Relaxed structures from a DFT study of the reaction Al* + TiF4(g) → [1 Ti in Al's place, with 1 F adsorbed]* + AlF3(g) at a top Al atom (originally bonded to 3 O) on bare α-Al2O3(0001)

They can include metastable forms and reference structures, such as a clean host or a free molecule. Learned potentials proposed many of the starting structures, and made any amorphous part.

A slab (Al55FO84Ti), relaxed in r2SCAN+rVV10 with the first 35 atoms held:
141
Lattice="12.5758 0 0 -6.2879 10.891 0 0 0 27.5" pbc="T T F"
Al 0.001 0 6
Al 8.085 1.556 6
Al 3.594 3.112 6
Al -0.897 4.668 6
Al 7.187 6.224 6
Al 2.696 7.78 6
Al -1.796 9.335 6
O 11.002 0.59 6.137
O 1.299 1.069 6.137
O 3.871 1.453 6.137
O 6.511 2.146 6.137
O 9.383 2.625 6.137
O -0.621 3.009 6.137
O 2.019 3.702 6.137
O 4.892 4.181 6.137
O 7.464 4.565 6.137
O -2.472 5.258 6.137
O 0.401 5.737 6.137
O 2.972 6.121 6.137
O 5.612 6.814 6.137
O -4.091 7.293 6.137
O -1.519 7.677 6.137
O 1.121 8.369 6.137
O 3.994 8.848 6.137
O 6.565 9.233 6.137
O -3.37 9.925 6.137
O -0.498 10.404 6.137
O 2.074 10.789 6.137
Al 5.391 1.038 7.002
Al 0.899 2.594 7.002
Al 8.984 4.149 7.002
Al 4.492 5.705 7.002
Al 0.001 7.261 7.002
Al -4.491 8.817 7.002
Al 3.594 10.373 7.002
Al 2.696 0.519 7.284
Al 10.78 2.076 7.283
Al 6.29 3.63 7.283
Al 1.797 5.187 7.283
Al -2.695 6.741 7.283
Al 5.39 8.298 7.283
Al 0.9 9.854 7.283
O 4.277 0.063 8.283
O 6.792 0.562 8.282
O 9.596 0.929 8.276
O -0.214 1.618 8.283
O 2.3 2.117 8.283
O 5.102 2.49 8.283
O 7.869 3.175 8.279
O 10.385 3.671 8.279
O 0.61 4.045 8.282
O 3.376 4.73 8.282
O 5.888 5.229 8.276
O 8.697 5.602 8.279
O -1.11 6.29 8.276
O 1.403 6.785 8.281
O 4.203 7.157 8.281
O 6.972 7.841 8.282
O -3.089 8.341 8.283
O -0.286 8.715 8.282
O 2.481 9.396 8.281
O 4.997 9.894 8.282
O -4.778 10.268 8.283
Al 8.092 1.558 9.165
Al 3.592 3.112 9.176
Al -0.902 4.673 9.165
Al 7.185 6.217 9.165
Al 2.696 7.78 9.178
Al -1.794 9.337 9.176
Al -6.286 10.889 9.176
Al 5.393 1.04 9.584
Al 0.896 2.595 9.584
Al 8.984 4.149 9.614
Al 4.488 5.708 9.583
Al 0.005 7.263 9.583
Al -4.49 8.813 9.584
Al 3.594 10.368 9.583
O 8.374 0.102 10.476
O 11.175 0.474 10.476
O 1.113 0.976 10.481
O 3.883 1.661 10.481
O 6.691 2.042 10.478
O 9.2 2.513 10.459
O -0.621 3.217 10.478
O 2.189 3.588 10.481
O 4.705 4.089 10.476
O 7.458 4.78 10.459
O -2.283 5.155 10.459
O 0.217 5.645 10.476
O 2.981 6.328 10.479
O 5.784 6.701 10.476
O 8.305 7.189 10.478
O -1.505 7.884 10.476
O 1.296 8.259 10.479
O 3.811 8.752 10.479
O 6.579 9.437 10.481
O -3.197 9.81 10.481
O -0.681 10.314 10.481
Al 2.696 0.519 11.478
Al 10.768 2.073 11.451
Al 6.294 3.642 11.45
Al 1.793 5.187 11.477
Al -2.686 6.732 11.45
Al 5.392 8.294 11.477
Al 0.902 9.857 11.477
Al 8.099 1.565 11.737
Al -0.912 4.675 11.738
Al 7.188 6.208 11.737
Al -0.002 0.004 11.759
Al 3.599 3.112 11.759
Al 2.696 7.78 11.76
Al -1.798 9.331 11.759
O 6.975 0.464 12.618
O 9.606 1.149 12.624
O -0.41 1.538 12.614
O 2.474 2.006 12.625
O 5.131 2.699 12.615
O 7.721 3.11 12.614
O -2.061 3.576 12.615
O 0.604 4.253 12.618
O 3.195 4.636 12.624
O 6.074 5.11 12.624
O 8.715 5.762 12.614
O -1.306 6.189 12.624
O 1.571 6.672 12.624
O 4.217 7.359 12.624
O 6.796 7.732 12.618
O -2.922 8.211 12.614
O -0.276 8.919 12.624
O 2.299 9.307 12.624
O 5.168 9.784 12.624
O -4.769 10.475 12.625
O -2.193 10.858 12.625
Al 5.394 1.037 12.765
Al 0.898 2.597 12.764
Al 4.497 5.702 12.775
Al -0.005 7.258 12.775
Al -4.493 8.814 12.764
Al 3.595 10.379 12.775
Ti 8.983 4.149 13.366
F 8.98 4.151 15.155

A slab (Al55FO84Ti), relaxed in r2SCAN+rVV10 with the first 35 atoms held:
141
Lattice="12.5758 0 0 -6.2879 10.891 0 0 0 27.5" pbc="T T F"
Al 0.001 0 6
Al 8.085 1.556 6
Al 3.594 3.112 6
Al -0.897 4.668 6
Al 7.187 6.224 6
Al 2.696 7.78 6
Al -1.796 9.335 6
O 11.002 0.59 6.137
O 1.299 1.069 6.137
O 3.871 1.453 6.137
O 6.511 2.146 6.137
O 9.383 2.625 6.137
O -0.621 3.009 6.137
O 2.019 3.702 6.137
O 4.892 4.181 6.137
O 7.464 4.565 6.137
O -2.472 5.258 6.137
O 0.401 5.737 6.137
O 2.972 6.121 6.137
O 5.612 6.814 6.137
O -4.091 7.293 6.137
O -1.519 7.677 6.137
O 1.121 8.369 6.137
O 3.994 8.848 6.137
O 6.565 9.233 6.137
O -3.37 9.925 6.137
O -0.498 10.404 6.137
O 2.074 10.789 6.137
Al 5.391 1.038 7.002
Al 0.899 2.594 7.002
Al 8.984 4.149 7.002
Al 4.492 5.705 7.002
Al 0.001 7.261 7.002
Al -4.491 8.817 7.002
Al 3.594 10.373 7.002
Al 2.694 0.522 7.288
Al 10.787 2.069 7.284
Al 6.28 3.631 7.282
Al 1.802 5.184 7.285
Al -2.69 6.748 7.282
Al 5.389 8.303 7.283
Al 0.897 9.85 7.283
O 4.278 0.058 8.28
O 6.784 0.553 8.275
O 9.583 0.957 8.298
O -0.219 1.621 8.274
O 2.305 2.115 8.274
O 5.108 2.489 8.279
O 7.874 3.17 8.293
O 10.379 3.684 8.285
O 0.622 4.045 8.268
O 3.394 4.735 8.271
O 5.919 5.226 8.296
O 8.686 5.599 8.291
O -1.129 6.267 8.298
O 1.398 6.783 8.281
O 4.211 7.157 8.281
O 6.97 7.85 8.274
O -3.091 8.334 8.28
O -0.292 8.704 8.279
O 2.48 9.404 8.282
O 4.991 9.905 8.277
O -4.777 10.263 8.274
Al 0.006 0.007 9.181
Al 8.048 1.534 9.174
Al 3.593 3.113 9.18
Al -0.856 4.643 9.174
Al 7.183 6.267 9.172
Al 2.698 7.778 9.178
Al -1.8 9.333 9.178
Al 8.985 4.149 9.492
Al 5.37 1.03 9.594
Al 0.916 2.584 9.632
Al 4.487 5.701 9.593
Al 0.001 7.257 9.592
Al -4.489 8.839 9.596
Al 3.601 10.377 9.592
O 1.117 0.943 10.44
O -0.631 3.235 10.441
O 2.222 3.609 10.438
O 8.369 0.126 10.473
O 11.175 0.486 10.469
O 3.88 1.659 10.473
O 6.689 2.027 10.471
O 4.719 4.084 10.468
O 0.196 5.632 10.469
O 2.981 6.331 10.475
O 5.806 6.693 10.472
O 8.294 7.195 10.474
O -1.516 7.879 10.472
O 1.296 8.26 10.473
O 3.811 8.755 10.472
O 6.57 9.438 10.475
O -3.189 9.814 10.479
O -0.679 10.3 10.476
O 9.207 2.626 10.579
O 7.544 4.719 10.572
O -2.398 5.105 10.577
Al 2.672 0.551 11.5
Al 10.868 2.045 11.507
Al 6.222 3.608 11.485
Al 1.804 5.15 11.501
Al -2.678 6.787 11.485
Al 5.388 8.329 11.477
Al 0.89 9.837 11.481
Al 0.026 0.037 11.776
Al 8.073 1.505 11.774
Al 3.536 3.094 11.775
Al -0.805 4.641 11.791
Al 7.151 6.265 11.771
Al 2.697 7.773 11.753
Al -1.8 9.352 11.759
Ti 8.989 4.147 12.178
O 6.939 0.433 12.635
O 9.611 1.133 12.615
O -0.34 1.562 12.591
O 2.418 2.008 12.585
O 5.088 2.688 12.626
O 7.651 3.049 12.634
O -1.98 3.553 12.646
O 0.674 4.189 12.597
O 3.211 4.641 12.623
O 6.058 5.119 12.615
O 8.692 5.848 12.638
O -1.286 6.184 12.606
O 1.575 6.669 12.619
O 4.223 7.367 12.617
O 6.783 7.771 12.639
O -2.916 8.236 12.631
O -0.28 8.903 12.621
O 2.306 9.312 12.614
O 5.176 9.8 12.62
O -4.76 10.47 12.629
O -2.201 10.859 12.633
Al 5.369 1.037 12.834
Al 4.489 5.711 12.823
Al 0.005 7.25 12.825
Al -4.488 8.827 12.828
Al 3.606 10.374 12.827
Al 0.916 2.583 13.297
F 0.913 2.574 14.958
